Relaxed surfaces of ZrNbRhFe3 (R3m)

Miller indices refer to the conventional cell with roughly a = 5.0 Å, c = 12.4 Å. A slab's termination, or an adsorbate's site, needn't be the most stable one. Unless it was free, the lattice is the bulk crystal's, which may come from another functional.

A (0001) slab (12 Fe, 4 Nb, 4 Rh and 4 Zr atoms, net moment 1.4 μB), relaxed in r2SCAN with the first 12 atoms held:
24
Lattice="4.9329 0 0 -2.4664 4.272 0 0 0 30.2236" pbc="T T F"
Zr 0 2.848 11.701
Rh 0 0 12.224
Nb 2.466 1.424 12.751
Fe 0 1.42 14.322
Fe -1.236 3.562 14.322
Fe 1.236 3.562 14.322
Zr 2.466 1.424 15.901
Rh 0 2.848 16.425
Nb 0 0 16.951
Fe -1.23 2.138 18.523
Fe 1.23 2.138 18.523
Fe 0 4.268 18.523
Zr 0 0 7.583
Rh 2.466 1.424 7.953
Nb 0 2.848 8.72
Fe 1.233 0.712 10.083
Fe 3.7 0.712 10.083
Fe 2.466 2.848 10.083
Zr 0 0 20.065
Rh 2.466 1.424 20.615
Nb 0 2.848 21.249
Fe 1.207 0.697 22.676
Fe 3.726 0.697 22.676
Fe 2.466 2.879 22.676

A (10-11) slab (18 Fe, 6 Nb, 6 Rh and 6 Zr atoms), relaxed in r2SCAN with the first 12 atoms held:
36
Lattice="4.9329 0 0 0 8.8709 0 0 0 25.6209" pbc="T T F"
Zr 0 1.333 11.546
Zr 2.466 5.769 11.546
Fe 0 4.275 12.056
Fe 2.466 8.71 12.056
Nb 2.466 2.785 12.557
Nb 0 7.221 12.557
Fe 1.236 0.523 14.074
Fe 3.697 0.523 14.074
Rh 0 2.744 14.075
Fe 1.23 4.959 14.074
Fe 3.703 4.959 14.074
Rh 2.466 7.179 14.075
Zr 0 4.284 7.588
Zr 2.466 8.719 7.588
Fe 2.466 3.021 7.998
Fe 0 7.456 7.998
Nb 0 1.326 8.65
Nb 2.466 5.762 8.65
Rh 2.466 1.317 9.927
Rh 0 5.752 9.927
Fe 1.236 3.537 10.036
Fe 3.696 3.537 10.036
Fe 1.23 7.972 10.036
Fe 3.703 7.972 10.036
Zr 2.466 2.698 15.575
Zr 0 7.133 15.575
Fe 0 1.226 16.101
Fe 2.466 5.662 16.101
Nb 0 4.138 16.739
Nb 2.466 8.574 16.739
Rh 2.466 3.997 18.011
Rh 0 8.432 18.011
Fe 1.229 1.835 18.061
Fe 3.704 1.835 18.061
Fe 1.238 6.27 18.061
Fe 3.695 6.27 18.061

A (01-12) slab (18 Fe, 6 Nb, 6 Rh and 6 Zr atoms), relaxed in r2SCAN with the first 12 atoms held:
36
Lattice="4.9329 0 0 0 10.1502 0 0 0 24.7274" pbc="T T F"
Fe 1.236 3.736 11.036
Fe 3.697 3.736 11.036
Fe 1.236 8.811 11.036
Fe 3.697 8.811 11.036
Nb 2.466 1.235 11.923
Nb 2.466 6.311 11.923
Rh 0 0 12.807
Fe 0 2.534 12.808
Rh 0 5.075 12.807
Fe 0 7.609 12.808
Zr 2.466 3.843 13.691
Zr 2.466 8.918 13.691
Fe 1.19 0.959 7.604
Fe 3.743 0.959 7.604
Fe 1.19 6.034 7.604
Fe 3.743 6.034 7.604
Nb 0 3.631 8.489
Nb 0 8.706 8.489
Rh 2.466 2.406 9.22
Rh 2.466 7.481 9.22
Fe 2.466 4.911 9.264
Fe 2.466 9.986 9.264
Zr 0 1.158 10.187
Zr 0 6.233 10.187
Fe 1.228 1.338 14.576
Fe 3.705 1.338 14.576
Fe 1.228 6.413 14.576
Fe 3.705 6.413 14.576
Nb 0 3.966 15.445
Nb 0 9.041 15.445
Fe 2.466 5.058 16.318
Fe 2.466 10.133 16.318
Rh 2.466 2.616 16.356
Rh 2.466 7.691 16.356
Zr 0 1.474 17.064
Zr 0 6.549 17.064

A (10-14) slab (30 Fe, 10 Nb, 10 Rh and 10 Zr atoms), relaxed in r2SCAN with the first 24 atoms held:
60
Lattice="4.9329 0 0 0 14.1548 0 0 0 26.4105" pbc="T T F"
Fe 1.23 1.616 11.304
Fe 3.703 1.616 11.304
Zr 0 4.274 11.302
Nb 2.466 6.043 11.302
Fe 1.23 8.694 11.304
Fe 3.703 8.694 11.304
Zr 0 11.351 11.302
Nb 2.466 13.121 11.302
Fe 2.466 3.34 12.575
Rh 0 6.877 12.571
Fe 2.466 10.417 12.575
Rh 0 13.954 12.571
Zr 2.466 0.635 13.838
Nb 0 2.404 13.838
Fe 1.236 5.054 13.839
Fe 3.697 5.054 13.839
Zr 2.466 7.712 13.838
Nb 0 9.481 13.838
Fe 1.236 12.132 13.839
Fe 3.697 12.132 13.839
Rh 2.466 3.237 15.107
Fe 0 6.778 15.11
Rh 2.466 10.315 15.107
Fe 0 13.855 15.11
Rh 0 0.399 7.616
Fe 2.466 3.386 7.584
Rh 0 7.476 7.616
Fe 2.466 10.463 7.584
Zr 2.466 0.75 8.748
Fe 1.222 5.261 8.7
Fe 3.711 5.261 8.7
Zr 2.466 7.828 8.748
Fe 1.222 12.338 8.7
Fe 3.711 12.338 8.7
Nb 0 2.627 8.863
Nb 0 9.705 8.863
Fe 0 6.94 10.04
Fe 0 14.018 10.04
Rh 2.466 3.473 10.051
Rh 2.466 10.55 10.051
Fe 1.237 1.402 16.333
Fe 3.696 1.402 16.333
Zr 0 4.131 16.306
Fe 1.237 8.479 16.333
Fe 3.696 8.479 16.333
Zr 0 11.208 16.306
Nb 2.466 5.865 16.361
Nb 2.466 12.943 16.361
Fe 2.466 3.037 17.7
Fe 2.466 10.115 17.7
Rh 0 6.769 17.798
Rh 0 13.846 17.798
Nb 0 2.368 18.583
Nb 0 9.446 18.583
Zr 2.466 0.456 18.819
Fe 1.271 4.834 18.754
Fe 3.662 4.834 18.754
Zr 2.466 7.533 18.819
Fe 1.271 11.912 18.754
Fe 3.662 11.912 18.754

A (02-21) slab (18 Fe, 6 Nb, 6 Rh and 6 Zr atoms, net moment 0.6 μB), relaxed in r2SCAN with the first 12 atoms held:
36
Lattice="4.9329 0 0 -2.4664 8.5211 0 0 0 26.8458" pbc="T T F"
Nb 0 0.044 11.712
Fe 2.466 1.593 11.978
Fe -1.236 5.854 11.973
Fe 1.236 5.854 11.973
Zr 0 3.15 12.238
Rh 0 7.808 13.028
Nb 2.466 3.947 13.818
Fe 1.236 1.237 14.079
Fe 3.697 1.237 14.079
Fe 0 5.496 14.084
Zr 2.466 7.054 14.344
Rh 0 3.19 15.134
Nb 2.466 0.76 7.787
Fe 0 2.529 7.899
Fe -1.186 6.51 7.861
Fe 1.186 6.51 7.861
Zr 2.466 3.91 8.032
Rh 0 0.04 8.67
Nb 0 4.647 9.582
Fe 1.234 1.945 9.858
Fe 3.699 1.945 9.858
Fe 2.466 6.256 9.876
Zr 0 7.747 10.174
Rh 2.466 3.913 10.882
Nb 0 7.846 15.919
Fe 0 0.865 16.176
Fe -1.224 5.161 16.178
Fe 1.224 5.161 16.178
Zr 2.466 2.45 16.403
Rh 2.466 7.081 17.366
Nb 0 3.241 17.99
Fe 1.255 0.553 18.246
Fe 3.678 0.553 18.246
Fe 2.466 4.759 18.241
Zr 0 6.346 18.502
Rh 2.466 2.55 19.113

A (01-15) slab (30 Fe, 10 Nb, 10 Rh and 10 Zr atoms), relaxed in r2SCAN with the first 24 atoms held:
60
Lattice="4.9329 0 0 0 16.5336 0 0 0 25.0383" pbc="T T F"
Fe 0 2.29 11.026
Fe 2.466 10.557 11.026
Nb 2.466 6.082 11.841
Nb 0 14.349 11.841
Fe 1.23 0.455 12.109
Fe 3.703 0.455 12.109
Rh 0 4.588 12.111
Fe 1.236 8.722 12.109
Fe 3.697 8.722 12.109
Rh 2.466 12.854 12.111
Zr 2.466 3.095 12.384
Zr 0 11.362 12.384
Fe 0 6.877 13.197
Fe 2.466 15.144 13.197
Nb 0 2.402 14.012
Nb 2.466 10.669 14.012
Rh 2.466 0.908 14.282
Fe 1.23 5.042 14.279
Fe 3.703 5.042 14.279
Rh 0 9.175 14.282
Fe 1.236 13.309 14.279
Fe 3.697 13.309 14.279
Zr 2.466 7.683 14.555
Zr 0 15.949 14.555
Rh 2.466 3.511 7.8
Nb 0 5.216 7.776
Fe 1.207 7.764 7.81
Fe 3.726 7.764 7.81
Rh 0 11.778 7.8
Nb 2.466 13.483 7.776
Fe 1.26 16.031 7.81
Fe 3.673 16.031 7.81
Zr 0 2.191 8.007
Zr 2.466 10.458 8.007
Fe 2.466 5.913 8.808
Fe 0 14.18 8.808
Nb 2.466 1.547 9.705
Nb 0 9.814 9.705
Rh 0 0.006 9.926
Fe 1.229 4.131 9.935
Fe 3.704 4.131 9.935
Rh 2.466 8.272 9.926
Fe 1.237 12.398 9.935
Fe 3.696 12.398 9.935
Zr 0 6.811 10.285
Zr 2.466 15.078 10.285
Fe 2.466 3.203 15.391
Fe 0 11.47 15.391
Nb 0 7.046 16.06
Nb 2.466 15.313 16.06
Fe 1.181 1.371 16.439
Fe 3.751 1.371 16.439
Rh 2.466 5.59 16.422
Fe 1.285 9.638 16.439
Fe 3.648 9.638 16.439
Rh 0 13.857 16.422
Zr 0 3.996 16.683
Zr 2.466 12.263 16.683
Fe 2.466 7.792 17.452
Fe 0 16.058 17.452

A (11-20) slab (30 Fe, 10 Nb, 10 Rh and 10 Zr atoms), relaxed in r2SCAN with the first 24 atoms held:
60
Lattice="8.544 0 0 -2.848 8.4013 0 0 0 26.1021" pbc="T T F"
Fe -0.71 2.099 11.197
Fe 3.562 2.099 11.203
Fe -2.134 6.299 11.203
Fe 2.138 6.299 11.197
Rh 4.272 0 12.433
Nb 1.424 0.527 12.433
Fe 5.692 2.099 12.433
Zr 1.424 3.678 12.433
Rh -1.424 4.201 12.433
Nb 4.272 4.728 12.433
Fe -0.004 6.299 12.433
Zr 4.272 7.878 12.433
Fe -0.71 2.099 13.669
Fe 3.562 2.099 13.663
Fe -2.134 6.299 13.663
Fe 2.138 6.299 13.669
Rh 0 0 14.899
Nb 5.696 0.527 14.899
Fe 1.42 2.099 14.899
Zr 5.696 3.678 14.899
Rh 2.848 4.201 14.899
Nb 0 4.728 14.899
Fe 4.268 6.299 14.899
Zr 0 7.878 14.899
Zr 1.329 3.625 7.48
Zr 4.177 7.826 7.48
Rh 4.227 0.005 7.609
Fe 5.657 2.098 7.563
Rh 7.075 4.206 7.609
Fe -0.039 6.298 7.563
Nb 1.376 0.51 7.807
Nb 4.224 4.71 7.807
Fe 7.831 2.064 8.633
Fe 2.135 6.264 8.633
Fe 3.512 2.136 8.663
Fe 6.36 6.336 8.663
Nb 5.767 0.552 9.919
Fe 1.412 2.123 9.941
Nb 0.071 4.752 9.919
Fe 4.26 6.324 9.941
Rh 8.535 0.004 9.996
Zr 5.748 3.682 10
Rh 2.839 4.205 9.996
Zr 0.052 7.883 10
Fe 3.552 2.117 16.163
Fe 7.822 2.075 16.155
Fe 2.126 6.276 16.155
Fe 6.4 6.318 16.163
Nb 1.451 0.501 17.299
Nb 4.299 4.701 17.299
Fe 5.698 2.09 17.381
Zr 1.334 3.676 17.379
Rh 7.063 4.183 17.37
Fe 0.002 6.29 17.381
Zr 4.182 7.877 17.379
Rh 1.367 8.384 17.37
Fe -0.494 1.803 18.493
Fe 3.484 2.338 18.487
Fe 2.354 6.004 18.493
Fe -2.212 6.539 18.487

A (10-17) slab (42 Fe, 14 Nb, 14 Rh and 14 Zr atoms), relaxed in r2SCAN with the first 32 atoms held:
84
Lattice="4.9329 0 0 0 21.6339 0 0 0 26.4007" pbc="T T F"
Zr 2.466 9.976 11.02
Zr 0 20.793 11.02
Rh 0 1.987 11.644
Fe 1.236 7.393 11.645
Fe 3.697 7.393 11.645
Rh 2.466 12.804 11.644
Fe 1.23 18.21 11.645
Fe 3.703 18.21 11.645
Nb 0 4.816 12.265
Nb 2.466 15.633 12.265
Fe 0 9.366 12.477
Fe 2.466 20.183 12.477
Zr 2.466 3.096 12.679
Zr 0 13.913 12.679
Fe 1.236 0.512 13.304
Fe 3.697 0.512 13.304
Rh 2.466 5.923 13.303
Fe 1.23 11.329 13.304
Fe 3.703 11.329 13.304
Rh 0 16.74 13.303
Nb 2.466 8.752 13.924
Nb 0 19.569 13.924
Fe 0 2.486 14.136
Fe 2.466 13.303 14.136
Zr 0 7.032 14.338
Zr 2.466 17.849 14.338
Fe 1.23 4.449 14.963
Fe 3.703 4.449 14.963
Rh 0 9.86 14.962
Fe 1.236 15.266 14.963
Fe 3.697 15.266 14.963
Rh 2.466 20.677 14.962
Fe 0 8.265 7.641
Fe 2.466 19.082 7.641
Zr 2.466 2.22 7.915
Zr 0 13.037 7.915
Fe 1.237 10.396 8.335
Fe 3.696 10.396 8.335
Fe 1.229 21.213 8.335
Fe 3.703 21.213 8.335
Rh 2.466 5.229 8.361
Rh 0 16.046 8.361
Nb 2.466 7.835 8.985
Nb 0 18.652 8.985
Fe 0 1.477 9.125
Fe 2.466 12.294 9.125
Zr 0 5.907 9.329
Zr 2.466 16.724 9.329
Fe 1.247 3.456 9.981
Fe 3.686 3.456 9.981
Rh 0 8.883 9.992
Fe 1.22 14.273 9.981
Fe 3.713 14.273 9.981
Rh 2.466 19.7 9.992
Nb 2.466 0.891 10.648
Nb 0 11.708 10.648
Fe 2.466 5.437 10.829
Fe 0 16.254 10.829
Nb 2.466 1.906 15.572
Nb 0 12.723 15.572
Fe 2.466 6.411 15.765
Fe 0 17.228 15.765
Zr 0 0.173 15.922
Zr 2.466 10.99 15.922
Fe 1.235 8.346 16.615
Fe 3.698 8.346 16.615
Fe 1.232 19.163 16.615
Fe 3.701 19.163 16.615
Rh 0 3.112 16.765
Rh 2.466 13.929 16.765
Nb 0 6.008 17.171
Nb 2.466 16.825 17.171
Fe 0 10.254 17.468
Fe 2.466 21.071 17.468
Zr 2.466 4.074 17.629
Zr 0 14.891 17.629
Fe 1.262 1.366 18.093
Fe 3.671 1.366 18.093
Fe 1.205 12.183 18.093
Fe 3.728 12.183 18.093
Rh 2.466 6.683 18.212
Rh 0 17.5 18.212
Nb 2.466 9.574 18.518
Nb 0 20.391 18.518
